Relaxed structures: Fm-3m Co2FeSi(100) on I4/mmm SnF4(001)

1 cell of Co2FeSi(100) on 1 of SnF4(001), with [01-1] along [100]; the film is strained by +2.9% and +2.9% in the plane and −3.2% along its normal. The learned potential PET-MAD placed the film on the substrate, for up to three pairs of terminations. DFT then relaxed up to 6 Å on each side of the interface, with the rest of the substrate held and the rest of the film rigid, and the same atoms of each slab alone.

The interface (10 Co, 20 F, 5 Fe, 5 Si and 5 Sn atoms), relaxed in r2SCAN+rVV10:
45
Lattice="4.0647 0 0 0 4.0647 0 0 0 48" pbc="T T F"
F 4.053 0 7.354
F 4.063 2.03 9.216
F 2.028 4.061 9.217
Sn 4.061 4.061 9.231
F 4.061 0.003 11.121
F 2.03 2.034 11.254
F 2.032 0 13.146
F 0 2.032 13.146
Sn 2.032 2.032 13.146
F 0 0 15.049
F 2.032 2.032 15.046
Sn 0 0 16.949
F 2.032 0 16.949
F 0 2.032 16.949
F 0 0 18.849
F 2.032 2.032 18.852
F 2.032 0 20.752
F 0 2.032 20.752
Sn 2.032 2.032 20.752
F 4.055 4.059 22.553
F 2.035 2.033 22.66
Sn 4.046 4.058 24.471
F 4.05 2.026 24.722
F 2.014 4.059 24.722
F 4.046 4.06 26.535
Fe 4.037 4.045 28.477
Si 2.006 2.018 28.665
Co 4.038 2.021 29.904
Co 2.005 4.051 29.904
Fe 2.005 2.017 31.291
Si 4.037 4.052 31.27
Co 4.037 2.02 32.64
Co 2.005 4.05 32.64
Si 2.004 2.019 34.007
Fe 4.037 4.051 34.007
Co 4.037 2.019 35.359
Co 2.004 4.051 35.359
Fe 2.004 2.019 36.712
Si 4.037 4.051 36.712
Co 4.037 2.019 38.064
Co 2.004 4.051 38.064
Si 2.004 2.019 39.417
Fe 4.037 4.051 39.417
Co 4.037 2.019 40.769
Co 2.004 4.051 40.769

The strained slab of Fm-3m Co2FeSi(100) alone (10 Co, 5 Fe and 5 Si atoms), relaxed in r2SCAN+rVV10:
20
Lattice="4.0647 0 0 0 4.0647 0 0 0 25.6" pbc="T T F"
Si 1.99 2.02 6.717
Fe 4.022 4.053 6.686
Co 4.022 2.02 8.024
Co 1.99 4.053 8.024
Fe 1.99 2.02 9.399
Si 4.022 4.053 9.399
Co 4.022 2.02 10.761
Co 1.99 4.053 10.761
Si 1.99 2.02 12.124
Fe 4.022 4.053 12.124
Co 4.022 2.02 13.476
Co 1.99 4.053 13.476
Fe 1.99 2.02 14.829
Si 4.022 4.053 14.829
Co 4.022 2.02 16.181
Co 1.99 4.053 16.181
Si 1.99 2.02 17.534
Fe 4.022 4.053 17.534
Co 4.022 2.02 18.886
Co 1.99 4.053 18.886

The interface (10 Co, 20 F, 5 Fe, 5 Si and 5 Sn atoms), relaxed in r2SCAN+rVV10:
45
Lattice="4.0647 0 0 0 4.0647 0 0 0 48" pbc="T T F"
F 4.053 0 7.345
F 4.063 2.03 9.207
F 2.028 4.061 9.207
Sn 4.061 4.061 9.222
F 4.061 0.003 11.112
F 2.03 2.034 11.245
F 2.032 0 13.137
F 0 2.032 13.137
Sn 2.032 2.032 13.137
F 0 0 15.04
F 2.032 2.032 15.037
Sn 0 0 16.94
F 2.032 0 16.94
F 0 2.032 16.94
F 0 0 18.84
F 2.032 2.032 18.843
F 2.032 0 20.743
F 0 2.032 20.743
Sn 2.032 2.032 20.743
F 0.001 4.062 22.563
F 2.031 2.028 22.652
Sn 4.061 0 24.478
F 4.063 2.032 24.694
F 2.03 4.061 24.703
F 4.062 0.009 26.502
Co 2.03 2.143 28.52
Co 4.048 3.941 28.462
Si 2.02 0.058 29.716
Fe 4.059 1.979 29.737
Co 2.025 2.007 31.166
Co 4.058 4.035 31.152
Si 4.057 2.006 32.458
Fe 2.026 4.035 32.459
Co 2.025 2.007 33.847
Co 4.058 4.039 33.847
Fe 4.058 2.007 35.2
Si 2.025 4.039 35.2
Co 2.025 2.007 36.552
Co 4.058 4.039 36.552
Si 4.058 2.007 37.904
Fe 2.025 4.039 37.904
Co 2.025 2.007 39.257
Co 4.058 4.039 39.257
Fe 4.058 2.007 40.609
Si 2.025 4.039 40.609

The strained slab of Fm-3m Co2FeSi(100) alone (10 Co, 5 Fe and 5 Si atoms), relaxed in r2SCAN+rVV10:
20
Lattice="4.0647 0 0 0 4.0647 0 0 0 25.6" pbc="T T F"
Co 4.039 0.011 6.802
Co 2.006 2.043 6.802
Si 2.006 0.011 7.978
Fe 4.038 2.043 8
Co 4.039 0.011 9.451
Co 2.006 2.043 9.451
Fe 2.006 0.011 10.733
Si 4.038 2.043 10.731
Co 4.039 0.011 12.124
Co 2.006 2.043 12.124
Si 2.006 0.011 13.476
Fe 4.039 2.043 13.476
Co 4.039 0.011 14.829
Co 2.006 2.043 14.829
Fe 2.006 0.011 16.181
Si 4.039 2.043 16.181
Co 4.039 0.011 17.534
Co 2.006 2.043 17.534
Si 2.006 0.011 18.886
Fe 4.039 2.043 18.886
